Relaxed structures: Pd6S

One point defect at a time was put into Pd6S: Pd-on-S antisite; Pd interstitial. The perfect cell has 42 atoms. Its lattice was held, and the atoms relaxed.

A neutral Pd-on-S antisite in Pd6S (P-31c), 42-atom cell, relaxed in r2SCAN:
{"group": "R32", "cell": {"a": 8.813, "c": 28.689}, "sites": [["Pd", "3a", 0, 0, 0], ["Pd", "18f", 0.0723, 0.5282, 0.7171], ["Pd", "18f", 0.0798, 0.5407, 0.3756], ["Pd", "18f", 0.0865, 0.8761, 0.8775], ["Pd", "18f", 0.0886, 0.8821, 0.5419], ["Pd", "18f", 0.0919, 0.5474, 0.0439], ["Pd", "18f", 0.095, 0.8854, 0.2129], ["S", "6c", 0, 0, 0.3316], ["S", "9e", 0, 0.3379, 0.5]]}

A neutral Pd-on-S antisite in Pd6S (P-31c), 42-atom cell, relaxed in PBEsol:
{"group": "R32", "cell": {"a": 8.741, "c": 28.337}, "sites": [["Pd", "3a", 0, 0, 0], ["Pd", "18f", 0.0723, 0.5285, 0.7173], ["Pd", "18f", 0.0763, 0.5401, 0.3752], ["Pd", "18f", 0.0858, 0.8754, 0.8766], ["Pd", "18f", 0.0863, 0.8808, 0.5421], ["Pd", "18f", 0.0925, 0.547, 0.0434], ["Pd", "18f", 0.0956, 0.8861, 0.2133], ["S", "6c", 0, 0, 0.3303], ["S", "9e", 0, 0.3355, 0.5]]}

A neutral Pd interstitial in Pd6S (P-31c), 42-atom cell, relaxed in r2SCAN:
{"group": "R32", "cell": {"a": 8.813, "c": 28.689}, "sites": [["Pd", "3b", 0, 0, 0.5], ["Pd", "18f", 0.0813, 0.52, 0.2213], ["Pd", "18f", 0.0834, 0.8685, 0.3756], ["Pd", "18f", 0.0898, 0.2148, 0.2105], ["Pd", "18f", 0.0899, 0.8853, 0.0413], ["Pd", "18f", 0.095, 0.8793, 0.7123], ["Pd", "18f", 0.107, 0.2158, 0.8772], ["S", "9d", 0, 0.338, 0], ["S", "9e", 0, 0.6855, 0.5]]}

A neutral Pd interstitial in Pd6S (P-31c), 42-atom cell, relaxed in PBEsol:
{"group": "R32", "cell": {"a": 8.741, "c": 28.337}, "sites": [["Pd", "3b", 0, 0, 0.5], ["Pd", "18f", 0.0784, 0.8645, 0.3754], ["Pd", "18f", 0.0795, 0.5122, 0.2216], ["Pd", "18f", 0.0893, 0.2126, 0.2099], ["Pd", "18f", 0.0918, 0.8879, 0.0411], ["Pd", "18f", 0.0956, 0.8795, 0.7125], ["Pd", "18f", 0.1041, 0.8875, 0.8766], ["S", "9d", 0, 0.3416, 0], ["S", "9e", 0, 0.6956, 0.5]]}
